Relaxed surfaces of BiIn3S6 (C2/m)

Miller indices refer to the conventional cell with roughly a = 6.6 Å, b = 11.4 Å, c = 12.2 Å, beta = 100.3°. A slab's termination, or an adsorbate's site, needn't be the most stable one. Unless it was free, the lattice is the bulk crystal's, which may come from another functional.

A (001) slab (2 Bi, 6 In and 12 S atoms), relaxed in r2SCAN+rVV10:
20
Lattice="6.6801 0 0 3.343 5.7835 0 0 0 23.9486" pbc="T T F"
S 2.215 0.019 7.215
S 8.898 3.875 7.215
S 5.557 1.947 7.442
In 1.185 1.948 8.479
In 4.404 3.945 8.48
In 7.744 5.733 8.479
S 3.215 1.945 10.225
S 6.73 3.973 10.225
S 3.39 5.702 10.229
Bi 2.217 0.017 11.974
Bi 8.9 3.873 11.974
S 1.221 1.944 13.724
S 4.389 3.971 13.72
S 7.729 5.7 13.724
In 3.251 1.941 15.47
In 6.715 3.94 15.47
In 3.375 5.727 15.469
S 5.559 1.943 16.507
S 2.218 0.014 16.734
S 8.901 3.87 16.734

A (001) slab (4 Bi, 12 In and 24 S atoms), relaxed in r2SCAN+rVV10 with the first 22 atoms held:
40
Lattice="6.6801 0 0 3.343 5.7835 0 0 0 36.3005" pbc="T T F"
Bi 2.215 0.015 11.974
Bi 8.902 3.874 11.974
S 1.215 1.941 13.723
S 4.393 3.964 13.709
S 7.734 5.703 13.723
In 3.257 1.935 15.465
In 6.718 3.932 15.465
In 3.372 5.733 15.455
S 5.559 1.943 16.512
S 2.215 0.006 16.719
S 8.91 3.869 16.719
S 4.437 0.044 19.582
S 7.764 1.965 19.582
S 4.435 3.89 19.789
In 6.622 0.101 20.845
In 3.276 1.902 20.836
In 6.737 3.899 20.836
S 2.26 0.131 22.578
S 5.601 1.87 22.592
S 8.779 3.892 22.578
Bi 4.437 0.035 24.326
Bi 7.773 1.96 24.326
S 2.215 0.019 7.215
S 8.898 3.875 7.215
S 5.557 1.947 7.442
In 1.185 1.948 8.479
In 4.404 3.945 8.48
In 7.744 5.733 8.479
S 3.215 1.945 10.225
S 6.73 3.973 10.225
S 3.39 5.702 10.229
S 6.604 0.132 26.072
S 3.264 1.861 26.076
S 6.779 3.889 26.076
In 2.25 0.101 27.822
In 5.59 1.889 27.821
In 8.809 3.886 27.822
S 4.437 3.887 28.859
S 4.436 0.032 29.086
S 7.776 1.959 29.086
